Relaxed crystal structures

TiPtAl5 (P4/mmm), relaxed in r2SCAN:
{"group": "P4/mmm", "cell": {"a": 4.161, "c": 6.589}, "sites": [["Ti", "1a", 0, 0, 0], ["Pt", "1b", 0, 0, 0.5], ["Al", "1c", 0.5, 0.5, 0], ["Al", "4i", 0, 0.5, 0.2836]]}

TiNiAl5 (P4/mmm), relaxed in r2SCAN:
{"group": "P4/mmm", "cell": {"a": 4.049, "c": 6.486}, "sites": [["Ti", "1a", 0, 0, 0], ["Ni", "1b", 0, 0, 0.5], ["Al", "1c", 0.5, 0.5, 0], ["Al", "4i", 0, 0.5, 0.2957]]}

Ti2PdAl8 (P4/mmm), relaxed in r2SCAN:
{"group": "P4/mmm", "cell": {"a": 4.067, "c": 10.618}, "sites": [["Pd", "1a", 0, 0, 0], ["Ti", "2g", 0, 0, 0.3204], ["Al", "2e", 0, 0.5, 0.5], ["Al", "2h", 0.5, 0.5, 0.3145], ["Al", "4i", 0, 0.5, 0.1375]]}

Ti3PtCuAl10 (P4/mmm), relaxed in r2SCAN:
{"group": "P4/mmm", "cell": {"a": 4.025, "c": 14.428}, "sites": [["Pt", "1a", 0, 0, 0], ["Ti", "2g", 0, 0, 0.2395], ["Ti", "1b", 0, 0, 0.5], ["Cu", "1d", 0.5, 0.5, 0.5], ["Al", "2h", 0.5, 0.5, 0.2348], ["Al", "4i", 0, 0.5, 0.1027], ["Al", "4i", 0, 0.5, 0.3758]]}

RhPtAl4 (P4/mmm), relaxed in r2SCAN:
{"group": "P4/mmm", "cell": {"a": 4.14, "c": 5.887}, "sites": [["Pt", "1a", 0, 0, 0], ["Rh", "1d", 0.5, 0.5, 0.5], ["Al", "4i", 0, 0.5, 0.2556]]}

TiRhPtAl7 (I4mm), relaxed in r2SCAN:
{"group": "I4mm", "cell": {"a": 4.093, "c": 19.501}, "sites": [["Ti", "2a", 0, 0, 0], ["Al", "2a", 0, 0, 0.499], ["Rh", "2a", 0, 0, 0.1676], ["Pt", "2a", 0, 0, 0.8281], ["Al", "4b", 0, 0.5, 0.0998], ["Al", "4b", 0, 0.5, 0.2468], ["Al", "4b", 0, 0.5, 0.3999]]}

TiPt2Al7 (I4/mmm), relaxed in r2SCAN:
{"group": "I4/mmm", "cell": {"a": 4.129, "c": 19.377}, "sites": [["Ti", "2a", 0, 0, 0], ["Pt", "4e", 0, 0, 0.171], ["Al", "2b", 0, 0, 0.5], ["Al", "4d", 0, 0.5, 0.25], ["Al", "8g", 0, 0.5, 0.0996]]}

Ti2Pt3AuAl14 (P4mm), relaxed in r2SCAN:
{"group": "P4mm", "cell": {"a": 4.15, "c": 19.354}, "sites": [["Ti", "1a", 0, 0, 0], ["Ti", "1b", 0.5, 0.5, 0.5019], ["Au", "1a", 0, 0, 0.1749], ["Pt", "1b", 0.5, 0.5, 0.3312], ["Pt", "1b", 0.5, 0.5, 0.6726], ["Pt", "1a", 0, 0, 0.8303], ["Al", "1b", 0.5, 0.5, 0.0001], ["Al", "1a", 0, 0, 0.5026], ["Al", "2c", 0.5, 0, 0.0974], ["Al", "2c", 0.5, 0, 0.2556], ["Al", "2c", 0.5, 0, 0.4035], ["Al", "2c", 0.5, 0, 0.602], ["Al", "2c", 0.5, 0, 0.7513], ["Al", "2c", 0.5, 0, 0.9008]]}

TiPdPtAl7 (I4mm), relaxed in r2SCAN:
{"group": "I4mm", "cell": {"a": 4.121, "c": 19.413}, "sites": [["Ti", "2a", 0, 0, 0], ["Al", "2a", 0, 0, 0.5003], ["Pd", "2a", 0, 0, 0.1705], ["Pt", "2a", 0, 0, 0.8293], ["Al", "4b", 0, 0.5, 0.0993], ["Al", "4b", 0, 0.5, 0.2502], ["Al", "4b", 0, 0.5, 0.4007]]}

Ti2Pt3AuAl14 (I4mm), relaxed in r2SCAN:
{"group": "I4mm", "cell": {"a": 4.089, "c": 39.854}, "sites": [["Ti", "2a", 0, 0, 0.0481], ["Ti", "2a", 0, 0, 0.9528], ["Pt", "2a", 0, 0, 0.1334], ["Au", "2a", 0, 0, 0.7116], ["Pt", "2a", 0, 0, 0.29], ["Pt", "2a", 0, 0, 0.8675], ["Al", "2a", 0, 0, 0.5502], ["Al", "2a", 0, 0, 0.4505], ["Al", "4b", 0, 0.5, 0.0004], ["Al", "4b", 0, 0.5, 0.098], ["Al", "4b", 0, 0.5, 0.1718], ["Al", "4b", 0, 0.5, 0.2524], ["Al", "4b", 0, 0.5, 0.3282], ["Al", "4b", 0, 0.5, 0.4027]]}

Ti2Pt3AuAl14 (Amm2), relaxed in r2SCAN:
{"group": "Amm2", "cell": {"a": 5.878, "b": 5.872, "c": 19.309}, "sites": [["Ti", "2a", 0, 0, 0], ["Ti", "2b", 0.5, 0, 0.4987], ["Al", "2a", 0, 0, 0.4998], ["Al", "2b", 0.5, 0, -0.0002], ["Au", "2a", 0, 0, 0.1736], ["Pt", "2b", 0.5, 0, 0.6708], ["Pt", "2a", 0, 0, 0.8293], ["Pt", "2b", 0.5, 0, 0.3291], ["Al", "8f", 0.2523, 0.2522, 0.0979], ["Al", "8f", 0.2556, 0.2556, 0.2518], ["Al", "8f", 0.2499, 0.25, 0.4008]]}

Ti2Pt3AuAl14 (I4/mmm), relaxed in r2SCAN:
{"group": "I4/mmm", "cell": {"a": 4.114, "c": 78.728}, "sites": [["Ti", "4e", 0, 0, 0.024], ["Ti", "4e", 0, 0, 0.1884], ["Pt", "4e", 0, 0, 0.0671], ["Pt", "4e", 0, 0, 0.1458], ["Pt", "4e", 0, 0, 0.2305], ["Au", "4e", 0, 0, 0.3936], ["Al", "4e", 0, 0, 0.4749], ["Al", "4e", 0, 0, 0.3118], ["Al", "4c", 0, 0.5, 0], ["Al", "4d", 0, 0.5, 0.25], ["Al", "8g", 0, 0.5, 0.0493], ["Al", "8g", 0, 0.5, 0.0864], ["Al", "8g", 0, 0.5, 0.1265], ["Al", "8g", 0, 0.5, 0.1636], ["Al", "8g", 0, 0.5, 0.2129]]}
